Relaxed structures: Pnma Ni2Si(100) on C2/c BiVO4(010)

2 cells of Ni2Si(100) on 2 of BiVO4(010), with [010] along [100]; the film is strained by +3.4% and −2.2% in the plane and +0.0% along its normal. The learned potential PET-MAD placed the film on the substrate, for up to three pairs of terminations. DFT then relaxed up to 6 Å on each side of the interface, with the rest of the substrate held and the rest of the film rigid, and the same atoms of each slab alone.

The interface (16 Bi, 40 Ni, 64 O, 20 Si and 16 V atoms), relaxed in r2SCAN+rVV10:
156
Lattice="-5.1087 5.1177 0 -5.112 -5.1177 0 0 0 48" pbc="T T F"
O -4.595 -1.139 6.655
O -8.204 1.145 6.651
O -3.094 1.145 6.651
O -4.593 3.979 6.655
Bi -6.381 -2.555 7.626
V -8.945 0.001 7.593
V -3.835 0.001 7.593
Bi -6.38 2.562 7.626
O -5.147 -4.286 8.498
O -7.616 -0.827 8.479
O -2.506 -0.827 8.479
O -5.145 0.831 8.498
O -5.132 -1.796 9.431
O -7.636 1.801 9.438
O -2.525 1.801 9.438
O -5.131 3.321 9.431
V -3.833 -2.56 10.334
Bi -6.386 -0.001 10.336
Bi -1.275 -0.001 10.336
V -3.831 2.557 10.334
O -4.519 -3.791 11.279
O -8.263 -1.323 11.273
O -3.153 -1.323 11.273
O -4.517 1.327 11.279
O -5.676 -1.288 12.381
O -7.1 1.288 12.381
O -1.99 1.288 12.381
O -5.674 3.829 12.381
V -6.389 -2.559 13.303
Bi -8.943 0 13.298
Bi -3.833 0 13.298
V -6.387 2.559 13.303
O -5.112 -3.282 14.219
O -7.666 -1.835 14.219
O -2.555 -1.835 14.219
O -5.11 1.835 14.219
O -5.111 -0.724 15.258
O -7.665 0.723 15.258
O -2.555 0.723 15.258
O -5.109 4.394 15.258
Bi -3.834 -2.559 16.179
V -6.388 0 16.174
V -1.278 0 16.174
Bi -3.832 2.559 16.179
O -5.676 -3.847 17.096
O -7.101 -1.271 17.096
O -1.991 -1.271 17.096
O -5.675 1.271 17.096
O -4.546 -1.271 18.164
O -8.23 1.271 18.164
O -3.12 1.271 18.164
O -4.544 3.847 18.164
Bi -6.389 -2.559 19.08
V -8.943 0 19.085
V -3.833 0 19.085
Bi -6.387 2.559 19.08
O -5.112 -4.394 20.001
O -7.666 -0.724 20.001
O -2.556 -0.723 20.001
O -5.11 0.723 20.001
O -5.111 -1.835 21.04
O -7.665 1.835 21.04
O -2.555 1.835 21.04
O -5.109 3.282 21.04
V -3.834 -2.559 21.956
Bi -6.388 0 21.961
Bi -1.278 0 21.961
V -3.832 2.559 21.956
O -4.547 -3.829 22.878
O -8.231 -1.288 22.878
O -3.12 -1.288 22.878
O -4.545 1.288 22.878
O -5.694 -1.331 23.979
O -7.079 1.33 23.961
O -1.983 1.331 24.032
O -5.677 3.809 23.984
Bi -8.965 -0.02 24.86
Bi -3.842 -0.01 24.876
V -6.395 2.558 24.913
V -6.384 -2.545 24.964
O -5.128 -3.413 25.846
O -2.577 -1.788 25.811
O -5.127 1.78 25.845
O -7.707 -1.828 25.878
O -5.238 -0.987 26.663
O -5.028 4.339 26.749
O -7.692 0.854 26.78
O -2.69 0.718 26.905
V -6.459 -0.112 27.591
V -1.237 -0.01 27.637
Bi -3.861 -2.603 27.652
Bi -3.892 2.521 27.675
O -5.66 -3.886 28.629
O -1.736 -1.314 28.597
O -5.428 0.844 28.569
O -7.353 -1.076 28.689
Ni -4.556 0.404 30.176
Ni -7.165 2.895 30.179
Ni -5.618 -3.332 30.459
Ni -8.081 -0.724 30.466
Si -4.012 -1.617 31.131
Si -6.503 0.924 31.238
Ni -2.268 0.027 31.335
Si -2.622 2.245 31.333
Ni -4.829 2.636 31.286
Si -5.102 4.846 31.386
Ni -8.63 1.372 31.821
Ni -6.096 -1.256 31.882
Ni -4.354 0.521 32.523
Ni -6.898 3.062 32.539
Ni -5.997 -3.705 32.896
Ni -8.544 -1.15 32.893
Ni -4.194 -1.9 33.5
Ni -6.754 0.648 33.54
Si -2.529 -0.226 33.692
Si -5.077 2.336 33.69
Si -8.962 1.008 34.042
Si -6.393 -1.552 34.095
Ni -2.925 1.93 34.348
Ni -5.484 4.486 34.343
Ni -4.724 0.112 34.915
Ni -7.295 2.669 34.92
Ni -5.546 -3.267 35.352
Ni -8.118 -0.695 35.353
Ni -2.264 0.035 35.986
Ni -4.818 2.594 35.986
Si -3.915 -1.625 36.172
Si -6.47 0.934 36.172
Si -2.637 2.214 36.587
Si -5.191 4.772 36.587
Ni -6.094 -1.241 36.779
Ni -8.648 1.318 36.779
Ni -4.317 0.537 37.336
Ni -6.871 3.096 37.336
Ni -5.95 -3.66 37.787
Ni -8.505 -1.101 37.787
Ni -4.204 -1.912 38.45
Ni -6.758 0.647 38.45
Si -2.549 -0.254 38.558
Si -5.103 2.304 38.558
Si -6.368 -1.522 39.075
Si -8.922 1.037 39.075
Ni -2.928 1.924 39.067
Ni -5.483 4.482 39.067
Ni -4.662 0.187 39.823
Ni -7.216 2.746 39.823
Ni -5.7 -3.409 40.267
Ni -8.255 -0.85 40.267
Ni -2.299 -0.006 40.812
Ni -4.853 2.553 40.812
Si -3.966 -1.673 40.944
Si -6.521 0.886 40.944
Si -2.633 2.217 41.335
Si -5.188 4.776 41.335
Ni -6.114 -1.265 41.382
Ni -8.668 1.294 41.382

The strained slab of Pnma Ni2Si(100) alone (40 Ni and 20 Si atoms), relaxed in r2SCAN+rVV10:
60
Lattice="-5.1087 5.1177 0 -5.112 -5.1177 0 0 0 25.6" pbc="T T F"
Ni -4.46 0.394 7.197
Ni -7.013 2.953 7.197
Ni -5.584 -3.291 7.516
Ni -8.139 -0.731 7.516
Si -3.951 -1.655 8.017
Si -6.506 0.904 8.017
Si -2.632 2.224 8.079
Si -5.187 4.782 8.079
Ni -2.268 0.031 8.291
Ni -4.821 2.59 8.291
Ni -6.089 -1.237 8.739
Ni -8.643 1.322 8.74
Ni -4.35 0.505 9.533
Ni -6.904 3.065 9.533
Ni -6.038 -3.744 9.902
Ni -8.592 -1.185 9.902
Ni -4.218 -1.923 10.396
Ni -6.773 0.636 10.396
Si -2.544 -0.245 10.671
Si -5.099 2.313 10.671
Si -6.433 -1.58 10.964
Si -8.987 0.979 10.964
Ni -2.951 1.905 11.347
Ni -5.505 4.464 11.347
Ni -4.789 0.061 11.891
Ni -7.344 2.62 11.891
Ni -5.557 -3.26 12.323
Ni -8.111 -0.701 12.323
Ni -2.283 0.019 12.964
Ni -4.837 2.578 12.964
Si -3.935 -1.641 13.151
Si -6.489 0.918 13.151
Si -2.656 2.197 13.565
Si -5.21 4.756 13.565
Ni -6.113 -1.257 13.758
Ni -8.668 1.302 13.758
Ni -4.336 0.521 14.314
Ni -6.891 3.079 14.314
Ni -5.97 -3.677 14.766
Ni -8.524 -1.118 14.766
Ni -4.223 -1.928 15.428
Ni -6.777 0.631 15.428
Si -2.568 -0.271 15.536
Si -5.123 2.288 15.536
Ni -2.948 1.907 16.045
Ni -5.502 4.466 16.045
Si -6.387 -1.538 16.053
Si -8.942 1.021 16.053
Ni -4.681 0.171 16.801
Ni -7.235 2.73 16.801
Ni -5.72 -3.426 17.245
Ni -8.274 -0.867 17.245
Ni -2.318 -0.022 17.79
Ni -4.873 2.537 17.79
Si -3.986 -1.69 17.922
Si -6.54 0.869 17.922
Si -2.652 2.201 18.313
Si -5.207 4.76 18.313
Ni -6.133 -1.281 18.36
Ni -8.687 1.278 18.36

The interface (16 Bi, 40 Ni, 64 O, 20 Si and 16 V atoms), relaxed in r2SCAN+rVV10:
156
Lattice="-5.1087 5.1177 0 -5.112 -5.1177 0 0 0 48" pbc="T T F"
O -7.814 1.825 6.642
O -2.704 1.825 6.642
O -4.989 -1.79 6.671
O -4.987 3.327 6.671
V -3.837 -2.558 7.598
Bi -6.379 -0.02 7.629
Bi -1.269 -0.02 7.629
V -3.836 2.559 7.598
O -4.661 -3.889 8.483
O -8.112 -1.245 8.495
O -3.001 -1.245 8.495
O -4.659 1.229 8.483
O -5.63 -1.258 9.441
O -7.146 1.259 9.44
O -2.035 1.259 9.44
O -5.629 3.86 9.441
V -6.392 -2.56 10.34
Bi -8.941 0.001 10.344
Bi -3.83 0.001 10.344
V -6.391 2.558 10.34
O -5.154 -3.247 11.28
O -7.625 -1.872 11.285
O -2.515 -1.872 11.285
O -5.153 1.871 11.28
O -5.111 -0.724 12.372
O -7.665 0.723 12.372
O -2.555 0.723 12.372
O -5.109 4.394 12.372
Bi -3.834 -2.559 13.293
V -6.388 0 13.288
V -1.278 0 13.288
Bi -3.832 2.559 13.293
O -5.676 -3.847 14.209
O -7.101 -1.271 14.209
O -1.991 -1.271 14.209
O -5.675 1.271 14.209
O -4.546 -1.271 15.277
O -8.23 1.271 15.277
O -3.12 1.271 15.277
O -4.544 3.847 15.277
Bi -6.389 -2.559 16.194
V -8.943 0 16.199
V -3.833 0 16.199
Bi -6.387 2.559 16.194
O -5.112 -4.394 17.115
O -7.666 -0.724 17.115
O -2.556 -0.723 17.115
O -5.11 0.723 17.115
O -5.111 -1.835 18.154
O -7.665 1.835 18.154
O -2.555 1.835 18.154
O -5.109 3.282 18.154
V -3.834 -2.559 19.07
Bi -6.388 0 19.075
Bi -1.278 0 19.075
V -3.832 2.559 19.07
O -4.547 -3.829 19.992
O -8.231 -1.288 19.992
O -3.12 -1.288 19.992
O -4.545 1.288 19.992
O -5.676 -1.288 21.059
O -7.1 1.288 21.059
O -1.99 1.288 21.059
O -5.674 3.829 21.059
V -6.389 -2.559 21.981
Bi -8.943 0 21.976
Bi -3.833 0 21.976
V -6.387 2.559 21.981
O -5.112 -3.282 22.897
O -7.666 -1.835 22.897
O -2.555 -1.835 22.897
O -5.11 1.835 22.897
O -5.14 -0.714 23.984
O -7.618 0.698 23.962
O -2.506 0.714 24.03
O -5.158 4.42 23.981
Bi -3.853 -2.534 24.862
V -6.389 0.011 24.915
Bi -3.844 2.572 24.877
V -1.264 0 24.965
O -5.622 1.298 25.813
O -5.665 -3.793 25.878
O -7.166 -1.253 25.85
O -2.129 -1.252 25.85
O -4.816 3.975 26.672
O -4.612 -1.353 26.755
O -8.092 1.314 26.794
O -3.119 1.417 26.918
V -3.846 -0.037 27.645
V -9.055 0.076 27.601
Bi -6.429 -2.495 27.681
Bi -6.432 2.593 27.663
O -8.098 -0.957 28.578
O -2.603 -0.732 28.635
O -5.149 0.46 28.606
O -4.916 -4.149 28.695
Ni -6.061 0.788 30.184
Ni -3.433 3.287 30.182
Ni -4.561 -3.418 30.472
Ni -2.053 -0.768 30.467
Si -5.452 2.743 31.138
Si -8.026 0.119 31.245
Ni -6.316 -1.557 31.291
Ni -3.812 0.995 31.339
Si -1.596 1.352 31.339
Si -4.108 -1.282 31.392
Ni -7.578 2.249 31.828
Ni -5.09 4.829 31.889
Ni -5.891 0.513 32.545
Ni -3.317 3.083 32.529
Ni -4.987 -2.955 32.899
Ni -2.428 -0.389 32.903
Ni -8.3 0.371 33.547
Ni -5.734 2.924 33.506
Si -6.617 -1.309 33.696
Si -4.064 1.255 33.698
Si -2.833 -2.537 34.048
Si -0.278 0.008 34.102
Ni -4.47 -0.901 34.349
Ni -1.91 1.654 34.355
Ni -6.28 0.916 34.927
Ni -3.722 3.458 34.922
Ni -4.535 -3.384 35.359
Ni -1.992 -0.842 35.358
Ni -6.362 -1.571 35.992
Ni -3.806 0.988 35.992
Si -8.013 0.089 36.179
Si -5.457 2.648 36.179
Si -4.181 -1.19 36.593
Si -1.624 1.368 36.593
Ni -7.636 2.264 36.785
Ni -5.08 4.823 36.785
Ni -5.86 0.486 37.342
Ni -3.304 3.045 37.342
Ni -4.938 -2.993 37.794
Ni -2.382 -0.434 37.794
Ni -8.301 0.376 38.456
Ni -5.745 2.935 38.456
Si -6.647 -1.281 38.564
Si -4.091 1.278 38.564
Si -2.801 -2.573 39.081
Ni -4.472 -0.9 39.073
Si -0.245 -0.014 39.081
Ni -1.916 1.658 39.073
Ni -6.204 0.836 39.829
Ni -3.648 3.395 39.829
Ni -4.688 -3.244 40.273
Ni -2.132 -0.685 40.273
Ni -6.397 -1.53 40.818
Ni -3.841 1.029 40.818
Si -8.064 0.138 40.95
Si -5.508 2.696 40.95
Si -4.177 -1.194 41.341
Si -1.621 1.365 41.341
Ni -7.655 2.288 41.388
Ni -5.099 4.847 41.388

The interface (16 Bi, 40 Ni, 64 O, 20 Si and 16 V atoms), relaxed in r2SCAN+rVV10:
156
Lattice="-5.1087 5.1177 0 -5.112 -5.1177 0 0 0 48" pbc="T T F"
O -4.595 -1.139 6.56
O -8.204 1.145 6.555
O -3.094 1.145 6.555
O -4.593 3.979 6.56
Bi -6.381 -2.555 7.531
V -8.945 0.001 7.497
V -3.835 0.001 7.497
Bi -6.38 2.562 7.531
O -5.147 -4.286 8.403
O -7.616 -0.827 8.384
O -2.506 -0.827 8.384
O -5.145 0.831 8.403
O -5.132 -1.796 9.336
O -7.636 1.801 9.343
O -2.525 1.801 9.343
O -5.131 3.321 9.336
V -3.833 -2.56 10.238
Bi -6.386 -0.001 10.241
Bi -1.275 -0.001 10.241
V -3.831 2.557 10.238
O -4.519 -3.791 11.184
O -8.263 -1.323 11.178
O -3.153 -1.323 11.178
O -4.517 1.327 11.184
O -5.676 -1.288 12.286
O -7.1 1.288 12.286
O -1.99 1.288 12.286
O -5.674 3.829 12.286
V -6.389 -2.559 13.208
Bi -8.943 0 13.203
Bi -3.833 0 13.203
V -6.387 2.559 13.208
O -5.112 -3.282 14.124
O -7.666 -1.835 14.124
O -2.555 -1.835 14.124
O -5.11 1.835 14.124
O -5.111 -0.724 15.163
O -7.665 0.723 15.163
O -2.555 0.723 15.163
O -5.109 4.394 15.163
Bi -3.834 -2.559 16.084
V -6.388 0 16.079
V -1.278 0 16.079
Bi -3.832 2.559 16.084
O -5.676 -3.847 17.001
O -7.101 -1.271 17.001
O -1.991 -1.271 17.001
O -5.675 1.271 17.001
O -4.546 -1.271 18.068
O -8.23 1.271 18.068
O -3.12 1.271 18.068
O -4.544 3.847 18.068
Bi -6.389 -2.559 18.985
V -8.943 0 18.99
V -3.833 0 18.99
Bi -6.387 2.559 18.985
O -5.112 -4.394 19.906
O -7.666 -0.724 19.906
O -2.556 -0.723 19.906
O -5.11 0.723 19.906
O -5.111 -1.835 20.945
O -7.665 1.835 20.945
O -2.555 1.835 20.945
O -5.109 3.282 20.945
V -3.834 -2.559 21.861
Bi -6.388 0 21.866
Bi -1.278 0 21.866
V -3.832 2.559 21.861
O -4.547 -3.829 22.783
O -8.231 -1.288 22.783
O -3.12 -1.288 22.783
O -4.545 1.288 22.783
O -7.107 1.251 23.825
O -5.649 3.785 23.789
O -5.649 -1.363 23.927
O -2.037 1.282 23.852
V -6.376 2.538 24.714
V -6.448 -2.606 24.817
Bi -8.958 -0.011 24.771
Bi -3.864 -0.039 24.753
O -2.51 -1.787 25.585
O -7.739 -1.868 25.719
O -5.111 1.817 25.673
O -5.354 -3.479 25.826
O -7.742 0.757 26.596
O -5.165 -0.825 26.742
O -5.092 4.321 26.785
O -2.651 0.704 26.948
V -6.516 -0.027 27.529
V -1.042 0.342 27.565
Bi -3.925 2.51 27.596
Bi -3.704 -2.364 27.685
O -5.845 1.344 28.344
O -5.316 -3.563 28.498
O -7.335 -1.148 28.546
O -1.504 -0.546 29.106
Ni -2.895 -1.716 30.043
Ni -5.359 0.918 30.098
Ni -4.694 -3.477 30.526
Ni -7.245 -0.971 30.505
Si -1.194 -0.06 30.731
Si -3.8 2.479 30.847
Si -4.994 -1.262 30.877
Si -7.601 1.265 30.94
Ni -3.391 0.303 31.462
Ni -6.007 2.869 31.505
Ni -6.757 -3.059 31.844
Ni -9.341 -0.466 31.824
Ni -3.406 -2.207 32.413
Ni -5.947 0.32 32.376
Ni -1.578 -0.395 33.05
Si -5.013 -3.841 33.114
Si -7.584 -1.3 33.088
Ni -4.146 2.141 33.092
Si -3.785 -0.063 33.625
Si -6.346 2.518 33.657
Ni -5.439 -1.7 33.789
Ni -7.979 0.854 33.776
Ni -2.085 1.642 34.339
Ni -4.644 4.213 34.333
Ni -2.983 -1.797 34.844
Ni -5.528 0.758 34.828
Ni -4.768 -3.588 35.43
Ni -7.323 -1.029 35.43
Si -1.308 -0.13 35.617
Si -3.862 2.429 35.617
Si -5.141 -1.409 36.031
Si -7.696 1.149 36.031
Ni -3.489 0.25 36.217
Ni -6.043 2.809 36.217
Ni -6.824 -3.089 36.763
Ni -9.378 -0.53 36.763
Ni -3.341 -2.164 37.251
Ni -5.896 0.395 37.251
Ni -1.583 -0.405 37.869
Ni -4.138 2.154 37.869
Si -5.034 -3.858 37.956
Si -7.588 -1.3 37.956
Si -3.736 -0.004 38.524
Si -6.291 2.555 38.524
Ni -5.399 -1.667 38.556
Ni -7.953 0.892 38.556
Ni -2.066 1.669 39.18
Ni -4.621 4.228 39.18
Ni -3.002 -1.827 39.738
Ni -5.557 0.732 39.738
Ni -4.713 -3.541 40.177
Ni -7.267 -0.982 40.177
Si -1.188 -0.013 40.743
Si -3.742 2.546 40.743
Si -5.083 -1.357 40.858
Ni -3.414 0.317 40.85
Si -7.638 1.202 40.858
Ni -5.969 2.875 40.85
Ni -6.697 -2.97 41.484
Ni -9.251 -0.411 41.484

The strained slab of Pnma Ni2Si(100) alone (40 Ni and 20 Si atoms), relaxed in r2SCAN+rVV10:
60
Lattice="-5.1087 5.1177 0 -5.112 -5.1177 0 0 0 25.6" pbc="T T F"
Ni -2.925 -1.759 7.073
Ni -5.479 0.8 7.073
Ni -4.775 -3.61 7.726
Si -5.089 -1.367 7.72
Ni -7.329 -1.051 7.726
Si -1.34 -0.174 7.703
Si -7.643 1.192 7.72
Si -3.895 2.385 7.703
Ni -3.497 0.226 8.373
Ni -6.051 2.785 8.373
Ni -6.885 -3.164 8.848
Ni -9.44 -0.605 8.848
Ni -3.447 -2.283 9.398
Ni -6.002 0.276 9.398
Ni -1.637 -0.471 10.002
Ni -4.191 2.088 10.002
Si -5.078 -3.914 10.086
Si -7.633 -1.355 10.086
Si -3.857 -0.134 10.552
Si -6.411 2.425 10.552
Ni -5.498 -1.777 10.78
Ni -8.052 0.782 10.78
Ni -2.163 1.559 11.327
Ni -4.717 4.118 11.327
Ni -3.016 -1.848 11.823
Ni -5.57 0.71 11.823
Ni -4.827 -3.659 12.416
Ni -7.381 -1.101 12.416
Si -1.366 -0.202 12.603
Si -3.92 2.357 12.603
Si -5.199 -1.481 13.017
Si -7.754 1.078 13.017
Ni -3.547 0.179 13.203
Ni -6.101 2.737 13.203
Ni -6.882 -3.16 13.749
Ni -9.436 -0.602 13.749
Ni -3.4 -2.235 14.237
Ni -5.954 0.324 14.237
Si -5.092 -3.93 14.942
Si -7.647 -1.371 14.942
Ni -1.642 -0.476 14.855
Ni -4.196 2.082 14.855
Ni -5.457 -1.738 15.542
Si -3.795 -0.075 15.509
Ni -8.012 0.821 15.542
Si -6.349 2.483 15.509
Ni -2.125 1.598 16.165
Ni -4.679 4.157 16.165
Ni -3.061 -1.899 16.724
Ni -5.615 0.66 16.724
Ni -4.771 -3.612 17.162
Ni -7.325 -1.053 17.162
Si -1.246 -0.084 17.729
Si -3.8 2.474 17.729
Si -5.141 -1.428 17.844
Ni -3.473 0.245 17.836
Si -7.696 1.131 17.844
Ni -6.027 2.804 17.836
Ni -6.755 -3.042 18.47
Ni -9.309 -0.483 18.47
